Relaxed structures from a DFT study of H on N's site in InAl7N8 (Cm)

They can include metastable forms and reference structures, such as a clean host or a free molecule. Learned potentials proposed many of the starting structures, and made any amorphous part.

A periodic cell (Al56HIn8N63, charge -1, atomic moments summing to 0.5 μB), relaxed in r2SCAN:
128
Lattice="-10.1702 -6.3149 -0.003 10.1702 -6.3149 0.003 0.0301 -6.3149 10.9582" pbc="T T T"
In -5.101 -9.462 0.007
N -2.972 -9.519 0.036
In 5.09 -9.464 0.014
N 1.968 -9.445 0.015
Al -5.134 -6.313 0.045
N -3.158 -6.323 0.037
In -0.014 -6.324 0.011
N 2.101 -6.308 0.014
Al 5.004 -6.32 0.032
N -2.962 -3.147 0.015
Al -0.033 -3.091 0.04
N 1.919 -3.148 0.031
In -0.048 -12.233 0.177
Al -7.653 -7.867 0.948
Al 7.66 -7.854 0.949
Al -2.707 -11.139 1.005
Al 2.514 -11.062 0.97
N -0.657 -8.077 0.981
Al -2.541 -7.923 0.956
Al 2.538 -7.887 0.963
N -5.756 -7.778 1.031
N 4.408 -7.78 1.031
N -5.749 -4.841 1.027
N 4.393 -4.843 1.022
Al -2.536 -4.727 0.958
Al 2.517 -4.724 0.959
N -0.656 -4.603 1.008
N -0.633 -1.585 0.972
H -1.453 -11.898 1.78
Al -0.008 -14.195 2.735
Al -0.015 -7.966 2.726
Al 0.066 -11.178 2.762
Al 5.074 -11.063 2.767
N -3.317 -11.037 2.831
N 1.986 -11.027 2.834
N -8.261 -7.9 2.772
Al -5.1 -7.877 2.766
N -3.177 -7.882 2.766
N 1.894 -7.925 2.771
Al 5.082 -7.858 2.763
N 6.996 -7.856 2.762
N -3.175 -4.747 2.768
Al -0.021 -4.722 2.754
N 1.892 -4.716 2.774
Al 4.989 -4.739 2.788
N -0.724 -9.573 3.43
N -5.771 -6.316 3.54
N 4.336 -6.322 3.538
N -0.707 -3.15 3.506
Al -2.471 -12.595 3.629
Al -2.627 -9.49 3.648
Al 7.574 -9.454 3.648
N -0.579 -6.35 3.646
Al 2.516 -12.638 3.684
Al -7.606 -9.457 3.663
Al 2.619 -9.462 3.68
N 4.537 -9.455 3.681
N -5.699 -9.45 3.685
Al -2.501 -6.317 3.651
Al 2.456 -6.322 3.661
N -0.547 -12.68 3.778
In 0.007 -9.485 5.429
In -5.06 -12.624 5.473
N -2.954 -12.624 5.485
N 1.965 -12.628 5.537
In 5.114 -12.624 5.496
N -8.051 -9.466 5.497
Al -5.095 -9.466 5.519
N -3.135 -9.468 5.513
N 2.123 -9.463 5.499
Al 5.09 -9.462 5.528
N 7.039 -9.466 5.511
In 10.176 -9.466 5.475
N -2.945 -6.313 5.489
Al -0.016 -6.326 5.512
N 1.932 -6.313 5.514
Al 0.013 -12.636 5.567
Al -2.52 -14.196 6.442
Al -2.518 -11.055 6.442
Al -7.617 -11.045 6.44
Al 2.565 -11.038 6.449
Al 7.654 -11.049 6.444
Al -2.512 -7.89 6.443
Al 2.553 -7.889 6.449
Al 2.568 -14.209 6.451
N -0.646 -14.098 6.508
N -0.639 -11.15 6.505
N -5.734 -10.932 6.493
N 4.445 -10.927 6.502
N -5.725 -8.004 6.502
N 4.437 -7.999 6.501
N -0.633 -7.796 6.494
N -0.64 -4.857 6.49
Al 0.008 -14.173 8.233
Al 5.097 -14.218 8.245
N -8.249 -11.06 8.244
Al -5.08 -11.032 8.237
N -3.164 -11.034 8.25
Al 0.002 -11.047 8.25
Al 5.091 -11.027 8.246
N 7.005 -11.034 8.249
N -3.16 -7.906 8.244
N 1.921 -7.87 8.248
Al 5.086 -7.907 8.246
N -3.169 -14.229 8.254
N 1.923 -14.185 8.25
N 1.917 -11.057 8.253
Al 10.169 -11.078 8.252
Al 0.005 -7.857 8.273
N -0.695 -12.616 9.008
N -5.764 -9.466 9.005
N 4.383 -9.47 9.01
Al -2.474 -15.798 9.146
N -0.565 -15.755 9.082
Al 2.52 -15.782 9.131
Al -7.579 -12.625 9.149
N -5.639 -12.624 9.141
Al -2.586 -12.632 9.14
Al 2.589 -12.623 9.136
N 4.501 -12.623 9.137
Al 7.605 -12.627 9.149
Al -2.479 -9.466 9.139
Al 2.492 -9.46 9.142
N -0.684 -6.312 9.051
N -0.564 -9.463 9.151
Al 0.041 -15.839 10.91
N 6.946 -12.663 10.953
N -8.002 -12.631 10.952

A periodic cell (Al56HIn8N63, charge +1, atomic moments summing to 0.5 μB), relaxed in r2SCAN:
128
Lattice="-10.1702 -6.3149 -0.003 10.1702 -6.3149 0.003 0.0301 -6.3149 10.9582" pbc="T T T"
In -0.001 -12.412 0.023
N -2.926 -9.538 0.037
N -8.05 -6.307 0.001
Al -5.096 -6.314 0.037
N -3.132 -6.339 0.039
In 0.009 -6.309 0.007
N 2.124 -6.307 0.008
Al 5.031 -6.323 0.03
N 6.992 -6.329 0.035
In -5.06 -3.155 -0.002
N -2.945 -3.155 0.018
Al -0.018 -3.108 0.034
N 1.935 -3.146 0.027
Al 2.564 -11.049 0.934
Al -2.795 -11.107 1.033
N -0.625 -8.097 0.982
Al -7.632 -7.884 0.952
Al -2.517 -7.929 0.961
Al 2.57 -7.872 0.96
Al 7.651 -7.891 0.965
N -5.743 -7.777 1.012
N 4.436 -7.78 1.02
N -5.733 -4.845 1.013
N 4.442 -4.841 1.021
Al -2.526 -4.738 0.962
Al 2.546 -4.724 0.956
N -0.646 -4.604 1.007
N -0.631 -1.576 0.984
H -1.111 -11.269 1.508
N 1.868 -11.04 2.74
Al 0.004 -7.938 2.74
Al 0 -4.72 2.75
Al -0.006 -1.594 2.744
N -3.253 -11.083 2.84
N -8.267 -7.907 2.76
Al -5.096 -7.876 2.755
N -3.171 -7.889 2.76
N 1.907 -7.92 2.757
Al 5.079 -7.877 2.762
N 6.997 -7.879 2.771
Al -5.084 -4.753 2.754
N -3.173 -4.76 2.765
Al 5.011 -4.755 2.797
N 1.916 -4.717 2.767
Al -0.009 -11.081 2.912
N -0.729 -9.497 3.503
N -5.794 -6.31 3.515
N 4.356 -6.332 3.537
N -0.706 -3.156 3.504
Al -2.488 -6.321 3.649
N -0.565 -6.336 3.64
Al -2.518 -12.651 3.69
N -0.589 -12.659 3.703
Al 2.494 -12.641 3.652
Al -7.587 -9.463 3.658
N -5.671 -9.46 3.675
Al -2.629 -9.477 3.674
Al 2.593 -9.47 3.651
N 4.509 -9.476 3.662
Al 7.576 -9.48 3.657
Al 2.474 -6.321 3.659
N -2.962 -12.637 5.512
Al -0.005 -12.635 5.543
N 1.942 -12.625 5.501
N -8.044 -9.468 5.485
Al -5.098 -9.468 5.524
N -3.141 -9.469 5.519
In 0.012 -9.46 5.496
N 2.121 -9.471 5.475
Al 5.076 -9.474 5.516
N 7.028 -9.476 5.507
In -5.063 -6.31 5.471
N -2.951 -6.317 5.478
Al -0.01 -6.316 5.506
N 1.937 -6.317 5.505
In 5.097 -6.319 5.489
In 0.017 -3.153 5.466
Al -2.528 -14.218 6.447
Al 2.57 -14.206 6.428
Al -2.525 -11.054 6.448
Al 7.648 -11.055 6.433
Al -7.607 -11.049 6.425
Al 2.562 -11.045 6.433
Al -2.525 -7.885 6.443
Al 2.56 -7.894 6.436
N -0.65 -14.097 6.491
N -0.644 -11.16 6.499
N -5.729 -10.937 6.497
N 4.439 -10.937 6.495
N -5.725 -7.999 6.494
N 4.438 -8.013 6.5
N -0.646 -7.77 6.504
N -0.644 -4.85 6.478
Al 0.019 -14.167 8.211
N 1.931 -14.184 8.235
N -8.24 -11.063 8.235
Al 0.01 -11.057 8.244
N 1.924 -11.062 8.24
Al -5.063 -11.036 8.235
Al 5.091 -11.034 8.234
N 7.008 -11.037 8.245
Al -5.066 -7.905 8.231
N 1.924 -7.87 8.244
Al 5.093 -7.911 8.239
Al 0.017 -4.755 8.212
N -3.16 -14.238 8.263
N -3.15 -11.036 8.256
N -3.155 -7.905 8.25
Al 0.011 -7.864 8.255
N -0.682 -12.627 9.009
N -5.746 -9.469 8.996
N 4.396 -9.474 9.006
N -0.696 -6.294 9.02
Al -2.474 -15.805 9.132
N -0.555 -15.77 9.086
Al 2.551 -15.781 9.092
Al -7.557 -12.627 9.126
N -5.634 -12.629 9.145
Al -2.572 -12.635 9.138
Al 2.607 -12.621 9.128
N 4.527 -12.629 9.144
Al 7.587 -12.626 9.135
Al -2.468 -9.468 9.139
N -0.55 -9.461 9.146
Al 2.502 -9.467 9.132
Al 0.14 -15.721 10.831
In -5.059 -15.775 10.949
N 2.028 -15.759 10.955

A periodic cell (Al56HIn8N63, charge +2), relaxed in r2SCAN:
128
Lattice="-10.1702 -6.3149 -0.003 10.1702 -6.3149 0.003 0.0301 -6.3149 10.9582" pbc="T T T"
In -0.018 -12.574 0.023
N -2.957 -9.511 0.023
N 1.939 -9.472 0.024
Al 5.004 -6.352 0.006
N 6.989 -6.354 0.014
N -8.09 -6.282 0.02
Al -5.088 -6.301 0.04
N -3.137 -6.33 0.034
In 0.026 -6.287 0.006
N 2.148 -6.308 0.012
N -2.948 -3.16 0.01
Al -0.01 -3.144 0.042
N 1.95 -3.145 0.035
Al -3.034 -11.091 0.952
Al 2.578 -11.046 0.961
H -0.484 -10.944 1.013
N -0.641 -8.037 1.003
Al -7.632 -7.872 0.966
Al -2.529 -7.909 0.963
Al 2.566 -7.883 0.972
Al 7.633 -7.91 0.972
N -5.752 -7.751 1.025
N 4.431 -7.795 1.021
N -5.731 -4.84 1.018
N 4.513 -4.836 1.009
Al -2.525 -4.738 0.961
Al 2.578 -4.727 0.96
N -0.645 -4.611 1.023
N -0.651 -1.641 1.018
N -3.188 -11.081 2.784
N 1.919 -11.034 2.762
N -8.259 -7.906 2.769
Al -5.084 -7.868 2.763
N -3.166 -7.885 2.759
Al 0.011 -7.913 2.754
N 1.915 -7.916 2.764
Al 5.083 -7.879 2.766
N 6.997 -7.881 2.769
Al -5.076 -4.752 2.762
N -3.164 -4.758 2.764
Al 5.035 -4.752 2.807
Al 0.014 -4.717 2.76
N 1.937 -4.716 2.761
Al 0.006 -1.606 2.764
Al 0.077 -11.054 2.944
N -0.707 -9.496 3.484
N -5.782 -6.31 3.525
N 4.37 -6.324 3.531
N -0.7 -3.159 3.521
Al -2.5 -12.649 3.664
N -0.575 -12.634 3.659
Al 2.515 -12.645 3.666
Al -7.577 -9.466 3.663
N -5.656 -9.463 3.668
Al -2.603 -9.471 3.655
Al 2.614 -9.457 3.668
N 4.522 -9.473 3.668
Al 7.58 -9.479 3.663
Al -2.485 -6.317 3.657
N -0.56 -6.324 3.655
Al 2.485 -6.317 3.664
In -5.063 -12.632 5.483
N -2.949 -12.631 5.487
Al -0.002 -12.633 5.539
N 1.942 -12.627 5.504
In -10.143 -9.474 5.475
N -8.034 -9.47 5.489
Al -5.087 -9.468 5.52
N -3.131 -9.475 5.501
In 0.012 -9.453 5.488
N 2.122 -9.468 5.485
Al 5.083 -9.47 5.521
N 7.034 -9.472 5.512
In -5.055 -6.311 5.48
N -2.945 -6.317 5.484
Al -0.003 -6.308 5.515
N 1.944 -6.311 5.509
Al -2.528 -14.209 6.44
Al 2.57 -14.208 6.434
Al -2.518 -11.054 6.438
Al 7.648 -11.053 6.434
Al -7.598 -11.049 6.431
Al 2.564 -11.046 6.435
Al -2.523 -7.892 6.435
Al 2.561 -7.889 6.439
N -0.648 -14.099 6.491
N -0.638 -11.158 6.492
N -5.72 -10.936 6.494
N 4.439 -10.936 6.489
N -5.725 -8.003 6.49
N 4.438 -8.005 6.495
N -0.644 -7.766 6.504
N -0.643 -4.847 6.496
Al 0.013 -14.173 8.218
N 1.923 -14.193 8.246
N -8.243 -11.063 8.242
Al 0.009 -11.057 8.24
N 1.92 -11.063 8.243
Al -5.069 -11.037 8.235
N -3.154 -11.038 8.248
Al 5.088 -11.032 8.226
N 7.005 -11.035 8.247
Al -5.072 -7.912 8.225
N -3.156 -7.913 8.245
Al 0.01 -7.865 8.247
Al 5.091 -7.903 8.23
Al 0.021 -4.752 8.223
N -3.16 -14.232 8.256
N 1.919 -7.861 8.252
N -0.679 -12.628 9.011
N -5.761 -9.471 9.001
N 4.385 -9.47 8.983
N -0.697 -6.285 9.04
Al -2.486 -15.799 9.127
N -0.558 -15.788 9.138
Al 2.534 -15.788 9.109
Al -7.561 -12.62 9.133
Al -2.571 -12.632 9.135
Al 2.606 -12.626 9.12
N 4.524 -12.631 9.131
Al 7.577 -12.63 9.118
Al -2.466 -9.475 9.132
Al 2.495 -9.464 9.125
N -5.641 -12.628 9.157
N -0.544 -9.458 9.155
In -5.098 -15.719 10.921
Al 0.106 -15.631 10.871
In -5.027 -9.476 10.952

A periodic cell (Al28HIn4N31), relaxed in r2SCAN:
64
Lattice="-5.0701 6.3149 5.4776 5.0701 6.3149 -5.4776 -5.1002 6.3149 -5.4806" pbc="T T T"
Al -0.024 11.021 -8.227
N -0.707 9.459 -7.463
Al -2.589 9.461 -7.357
Al -2.507 12.613 -7.331
N -0.581 12.633 -7.319
Al -2.645 15.761 -7.318
N -3.108 6.342 -5.454
N 2.128 9.406 -5.455
N -3.072 9.501 -5.524
In -0.013 9.458 -5.496
Al -4.998 9.554 -5.464
In -5.075 12.644 -5.493
N -2.962 12.623 -5.493
N -3.179 15.771 -5.464
Al -0.026 12.621 -5.445
In 4.852 6.545 -5.337
Al 2.426 7.776 -4.57
N -0.681 7.76 -4.488
Al -2.568 7.895 -4.529
N -5.775 10.948 -4.5
Al -2.512 11.051 -4.544
N -0.641 11.152 -4.461
Al -2.547 14.201 -4.534
N -5.76 14.319 -4.479
N -5.751 17.261 -4.493
H -4.717 8.843 -4.018
Al -5.121 10.993 -2.751
N -3.183 4.684 -2.7
Al -0.02 4.735 -2.744
N 1.901 4.739 -2.748
N 1.891 7.846 -2.745
Al -5.012 7.925 -2.687
N -3.113 7.857 -2.67
Al -0.041 7.852 -2.74
N -3.194 10.995 -2.747
Al -0.017 11.063 -2.696
Al -5.112 14.197 -2.734
N -3.191 14.196 -2.725
N -0.696 6.283 -1.963
N -5.835 9.436 -1.968
Al -2.619 12.589 -1.855
N -0.728 12.61 -1.932
Al -2.494 3.12 -1.822
N -0.564 3.139 -1.797
Al -2.577 6.265 -1.812
Al -2.487 9.449 -1.828
N -0.574 9.45 -1.826
Al -7.654 12.617 -1.809
N -5.716 12.599 -1.832
N -3.152 6.278 0.027
N -2.979 9.439 -0.006
In -5.096 9.471 -0.004
Al -0.021 9.482 0.023
N -3.238 12.543 -0.024
Al -5.162 12.591 0.007
Al -2.539 7.865 0.944
Al -2.533 11.013 0.927
Al -7.693 11.06 0.942
Al -2.544 4.703 0.957
N -5.737 7.771 1.014
N -5.801 11.148 1.004
N -3.177 7.864 2.748
N -3.179 4.73 2.765
Al -5.09 7.846 2.765

A periodic cell (Al28HIn4N31, charge -1, atomic moments summing to 0.5 μB), relaxed in r2SCAN:
64
Lattice="-5.0701 6.3149 5.4776 5.0701 6.3149 -5.4776 -5.1002 6.3149 -5.4806" pbc="T T T"
Al -0.035 11.049 -8.223
N -0.708 9.47 -7.467
Al -2.591 9.481 -7.345
Al -2.514 12.637 -7.307
N -0.592 12.62 -7.262
Al -2.665 15.775 -7.281
Al -0.095 6.3 -5.463
Al -5.009 9.452 -5.482
N -3.051 9.528 -5.518
In -0.014 9.457 -5.492
In -5.087 12.627 -5.483
N -2.973 12.635 -5.465
N -3.062 6.328 -5.448
N 2.126 9.404 -5.436
Al -0.029 12.626 -5.417
Al -5.136 15.826 -5.44
N -3.193 15.783 -5.432
N -0.699 7.777 -4.472
Al 2.482 7.794 -4.48
Al -2.595 7.908 -4.522
N -5.777 10.919 -4.516
Al -2.519 11.057 -4.53
N -0.642 11.15 -4.451
Al -2.55 14.211 -4.514
N -5.765 14.327 -4.478
N -5.741 17.319 -4.499
H -4.72 8.914 -3.952
Al -5.132 10.97 -2.76
N -3.197 4.698 -2.685
Al -0.026 4.766 -2.746
N 1.901 4.764 -2.734
Al -5.111 7.926 -2.712
N -3.157 7.86 -2.658
Al -0.074 7.872 -2.717
N 1.83 7.87 -2.676
N -3.21 11.004 -2.73
Al -0.032 11.069 -2.689
Al -5.114 14.207 -2.735
N -3.2 14.208 -2.71
N -0.756 12.604 -1.954
N -0.585 3.193 -1.851
N -0.722 6.3 -1.949
N -5.862 9.457 -1.915
Al -2.495 3.136 -1.811
Al -2.603 6.281 -1.8
Al -2.518 9.451 -1.819
N -0.604 9.468 -1.808
Al -7.645 12.622 -1.797
N -5.708 12.606 -1.839
Al -2.63 12.601 -1.833
In -5.094 9.479 0.022
N -2.977 9.462 0.015
N -3.234 12.581 0.003
In -0.176 0.344 0.108
N -3.155 6.287 0.05
Al -2.522 11.055 0.938
Al -2.542 4.7 0.969
N -5.74 7.779 1.035
Al -2.544 7.879 0.96
Al -7.686 11.071 0.961
N -5.793 11.169 1.007
N -3.189 4.739 2.778
Al -5.103 7.865 2.8
N -3.179 7.874 2.765

A periodic cell (Al28HIn4N31, charge -1, atomic moments summing to 0.4 μB), relaxed in r2SCAN:
64
Lattice="-5.0701 6.3149 5.4776 5.0701 6.3149 -5.4776 -5.1002 6.3149 -5.4806" pbc="T T T"
Al -0.001 11.009 -8.2
N -0.703 9.438 -7.459
Al -2.581 9.468 -7.331
Al -2.484 12.619 -7.303
Al -2.599 15.75 -7.302
N -0.563 12.556 -7.206
Al -5.016 9.381 -5.552
N -3.055 9.511 -5.47
In -0.088 9.489 -5.467
In -5.081 12.557 -5.47
N -2.968 12.621 -5.46
N 1.997 9.504 -5.439
Al -5.087 15.797 -5.432
N -3.137 15.754 -5.444
In -5.129 6.633 -5.213
Al 2.422 7.85 -4.573
N -0.676 7.764 -4.456
Al -2.58 7.865 -4.519
N -5.728 10.787 -4.489
Al -2.508 11.066 -4.494
Al -2.522 14.189 -4.501
N -5.71 14.288 -4.469
N -5.709 17.283 -4.477
N -0.645 11.173 -4.377
Al 0.016 4.758 -2.762
N -3.159 4.692 -2.696
N 1.934 4.753 -2.722
Al -5.059 7.792 -2.724
N -3.13 7.889 -2.66
Al -0.028 7.864 -2.71
N 1.887 7.86 -2.705
Al -5.078 10.965 -2.731
N -3.163 11.014 -2.696
Al -5.068 14.186 -2.718
N -3.153 14.2 -2.689
Al 0.015 11.073 -2.633
N -5.774 9.384 -1.988
N -0.546 3.199 -1.883
N -0.69 6.289 -1.949
N -5.665 12.579 -1.855
Al -2.474 3.13 -1.77
Al -2.574 6.281 -1.802
Al -2.47 9.455 -1.799
N -0.556 9.453 -1.791
Al -7.593 12.603 -1.805
Al -2.554 12.615 -1.774
N -0.661 12.614 -1.839
H -1.375 1.794 -0.17
In -5.051 9.431 -0.004
N -2.936 9.453 0.03
N -7.998 12.588 0.01
Al -5.159 12.599 0.017
N -3.234 12.564 0.02
Al -5.062 6.286 0.097
N -3.105 6.293 0.062
Al -2.493 11.055 0.947
Al -2.529 4.691 0.979
N -5.712 7.757 1.047
Al -2.494 7.878 0.973
Al -7.615 11.031 0.957
N -5.735 11.123 0.993
N -3.14 4.723 2.787
Al -5.068 7.85 2.807
N -3.146 7.861 2.774

A periodic cell (Al28HIn4N31, charge +1, atomic moments summing to 0.5 μB), relaxed in r2SCAN:
64
Lattice="-5.0701 6.3149 5.4776 5.0701 6.3149 -5.4776 -5.1002 6.3149 -5.4806" pbc="T T T"
Al -0.031 11.026 -8.221
N -0.721 9.472 -7.453
Al -2.601 9.466 -7.354
Al -2.522 12.619 -7.33
N -0.592 12.639 -7.324
Al -2.642 15.776 -7.33
N -3.1 6.35 -5.462
N 2.137 9.409 -5.46
N -3.107 9.503 -5.495
In -0.015 9.479 -5.499
Al -4.991 9.63 -5.537
N -2.972 12.632 -5.496
In -5.084 12.664 -5.495
N -3.181 15.782 -5.477
In 4.9 6.454 -5.403
Al -0.026 12.63 -5.441
Al 2.306 7.777 -4.574
N -0.67 7.773 -4.491
Al -2.555 7.9 -4.541
N -5.751 10.937 -4.494
Al -2.521 11.072 -4.536
N -0.65 11.166 -4.464
Al -2.553 14.212 -4.542
N -5.766 14.333 -4.482
N -5.766 17.265 -4.484
H -5.106 8.376 -4.329
Al -0.03 4.757 -2.758
N -3.195 4.698 -2.71
N 1.888 4.747 -2.741
N -3.142 7.896 -2.706
Al -0.051 7.868 -2.732
N 1.887 7.857 -2.743
Al -5.115 11.032 -2.744
N -3.197 11.019 -2.745
Al -0.015 11.071 -2.708
Al -5.121 14.216 -2.738
N -3.201 14.215 -2.732
Al -5.005 7.918 -2.607
N -0.713 6.3 -1.967
N -5.818 9.451 -2.002
Al -2.632 12.614 -1.862
N -0.735 12.636 -1.95
Al -2.503 3.132 -1.835
N -0.573 3.151 -1.815
Al -2.591 6.281 -1.826
Al -2.492 9.478 -1.832
N -0.582 9.468 -1.83
Al -7.649 12.628 -1.827
N -5.719 12.616 -1.838
N -3.151 6.287 0.018
N -2.988 9.448 -0.015
In -5.103 9.489 -0.009
Al -0.022 9.485 0.015
N -3.25 12.54 -0.033
Al -5.179 12.598 -0.003
Al -2.544 7.879 0.94
Al -2.552 11.015 0.932
Al -7.69 11.06 0.937
Al -2.533 4.709 0.952
N -5.743 7.786 0.997
N -5.808 11.158 0.995
Al -5.09 7.868 2.74
N -3.184 7.873 2.746
N -3.178 4.742 2.753

A periodic cell (Al28HIn4N31, charge +1, atomic moments summing to 0.5 μB), relaxed in r2SCAN:
64
Lattice="-5.0701 6.3149 5.4776 5.0701 6.3149 -5.4776 -5.1002 6.3149 -5.4806" pbc="T T T"
Al -0.022 10.99 -8.197
N -0.737 9.433 -7.442
Al -2.616 9.435 -7.325
Al -2.514 12.59 -7.297
Al -2.602 15.746 -7.32
N -0.589 12.561 -7.245
In -0.077 9.502 -5.481
N 2.036 9.487 -5.492
In -5.088 12.621 -5.472
N -2.979 12.6 -5.468
N -3.142 15.752 -5.462
N -3.176 9.441 -5.442
Al -0.02 12.598 -5.392
Al -5.094 15.78 -5.44
In -5.079 6.417 -5.308
Al 2.26 7.893 -4.574
N -0.632 7.764 -4.468
Al -2.527 7.852 -4.508
N -5.755 10.886 -4.473
Al -2.549 11.044 -4.493
Al -2.54 14.178 -4.518
N -5.742 14.309 -4.461
N -5.75 17.252 -4.464
N -0.678 11.16 -4.395
Al -0.005 4.734 -2.752
N -3.18 4.695 -2.722
N 1.905 4.724 -2.711
N 1.917 7.84 -2.731
N -3.1 7.882 -2.673
Al -0.025 7.854 -2.705
Al -5.084 10.985 -2.73
N -3.172 11.007 -2.693
Al 0.001 11.064 -2.653
Al -5.093 14.185 -2.718
N -3.176 14.194 -2.706
Al -4.967 7.782 -2.6
N -0.69 6.277 -1.956
N -5.771 9.367 -2.037
Al -2.519 3.137 -1.836
N -0.588 3.143 -1.838
Al -2.565 6.259 -1.805
N -0.553 9.448 -1.797
Al -2.464 9.463 -1.795
Al -7.594 12.596 -1.827
N -5.67 12.578 -1.834
Al -2.585 12.608 -1.808
N -0.685 12.634 -1.842
Al 0.019 3.249 -0.072
N -3.138 6.291 0.038
In -5.074 9.431 -0.022
N -2.963 9.45 0.018
N -8.017 12.607 0.008
Al -5.138 12.588 0.012
N -3.174 12.597 0.026
H -1.078 1.912 0.605
Al -7.615 11.018 0.944
Al -2.546 4.711 0.962
N -5.732 7.757 1.03
Al -2.523 7.876 0.963
Al -2.53 11.025 0.958
N -5.737 11.122 0.99
N -3.154 4.716 2.771
Al -5.078 7.844 2.772
N -3.168 7.844 2.767

A periodic cell (Al28HIn4N31, charge +2), relaxed in HSE06:
64
Lattice="-5.0701 6.3149 5.4776 5.0701 6.3149 -5.4776 -5.1002 6.3149 -5.4806" pbc="T T T"
Al -0.021 11.03 -8.208
N -0.725 9.476 -7.451
Al -2.606 9.463 -7.343
Al -2.524 12.607 -7.299
N -0.596 12.619 -7.29
Al -2.628 15.788 -7.307
N -3.003 6.344 -5.462
In -5.096 6.364 -5.465
N 2.13 9.429 -5.455
N -3.144 9.47 -5.461
In -0.024 9.518 -5.508
N -2.986 12.626 -5.475
In -5.091 12.654 -5.472
N -3.167 15.792 -5.459
Al -0.022 12.629 -5.413
Al -5.114 15.803 -5.44
N -0.608 7.793 -4.477
Al -2.507 7.895 -4.526
Al 2.158 7.851 -4.525
H -5.658 7.975 -4.471
N -5.742 10.895 -4.486
Al -2.538 11.073 -4.51
Al -2.552 14.209 -4.53
N -5.76 14.335 -4.469
N -5.754 17.309 -4.474
N -0.664 11.168 -4.447
Al -0.021 4.771 -2.756
N -3.184 4.704 -2.706
N 1.892 4.749 -2.721
N -3.167 7.901 -2.725
Al -0.051 7.881 -2.69
N 1.895 7.863 -2.702
Al -5.092 11.02 -2.736
N -3.183 11.033 -2.715
Al -0.011 11.075 -2.705
Al -5.103 14.221 -2.729
N -3.188 14.221 -2.717
Al -5.013 7.877 -2.541
N -5.8 9.435 -2.005
N -0.712 6.307 -1.948
N -0.714 12.655 -1.919
Al -2.507 3.139 -1.834
N -0.579 3.158 -1.833
Al -2.591 6.283 -1.817
Al -2.491 9.489 -1.82
N -0.577 9.482 -1.806
Al -7.596 12.633 -1.839
N -5.676 12.611 -1.838
Al -2.612 12.633 -1.842
Al 0.092 3.325 -0.107
N -3.144 6.294 0.028
In -5.081 9.481 -0.007
N -2.974 9.47 -0.001
Al -5.15 12.604 -0.001
N -3.173 12.601 0.012
Al -2.539 7.891 0.946
Al -2.532 4.718 0.963
N -5.74 7.791 1.004
Al -2.54 11.035 0.955
Al -7.641 11.051 0.956
N -5.764 11.161 0.992
Al -5.077 7.875 2.739
N -3.167 4.749 2.767
N -3.171 7.872 2.755

A periodic cell (Al28HIn4N31, charge +1, net moment 1 μB), relaxed in HSE06:
64
Lattice="-5.0701 6.3149 5.4776 5.0701 6.3149 -5.4776 -5.1002 6.3149 -5.4806" pbc="T T T"
Al -0.017 11.046 -8.23
N -0.697 9.48 -7.469
Al -2.576 9.48 -7.358
Al -2.52 12.62 -7.29
N -0.589 12.599 -7.251
Al -2.634 15.786 -7.297
N -2.967 6.327 -5.488
N 1.891 6.303 -5.466
In -5.086 6.525 -5.472
N 2.147 9.41 -5.453
N -3.085 9.506 -5.49
In -0.001 9.497 -5.51
In -5.093 12.633 -5.479
N -2.985 12.631 -5.467
N -3.164 15.797 -5.454
Al -5.114 15.839 -5.449
Al -2.53 7.899 -4.553
N -0.636 7.8 -4.479
Al 2.28 7.839 -4.465
N -5.713 10.848 -4.512
Al -2.516 11.076 -4.519
Al -2.544 14.213 -4.533
N -5.743 14.341 -4.489
N -5.721 17.376 -4.511
N -0.64 11.158 -4.45
H -6.179 7.672 -4.001
Al -0.013 4.787 -2.774
Al -5.087 11.01 -2.751
N -3.179 4.711 -2.71
N 1.908 4.765 -2.732
N -3.211 7.906 -2.743
Al -0.065 7.89 -2.697
N 1.837 7.869 -2.652
N -3.179 11.034 -2.723
Al -0.004 11.076 -2.703
Al -5.085 14.225 -2.748
N -3.174 14.224 -2.723
Al -5.091 7.863 -2.579
N -0.725 6.314 -1.955
N -5.805 9.447 -1.988
N -0.57 3.186 -1.886
Al -7.585 12.631 -1.85
N -5.663 12.617 -1.861
N -0.712 12.645 -1.946
Al -2.491 3.144 -1.836
Al -2.603 6.295 -1.83
Al -2.503 9.487 -1.83
N -0.593 9.487 -1.812
Al -2.603 12.635 -1.837
Al 0.122 3.223 -0.135
N -3.122 6.292 0.028
In -5.066 9.486 -0.009
N -2.958 9.481 0
Al -5.144 12.625 -0.005
Al -5.075 6.306 0.069
Al -2.523 7.897 0.941
Al -7.638 11.06 0.946
Al -2.51 11.067 0.938
Al -2.508 4.696 0.953
N -5.728 7.791 0.992
N -5.754 11.17 0.976
Al -5.076 7.878 2.733
N -3.16 7.883 2.748
N -3.154 4.744 2.757
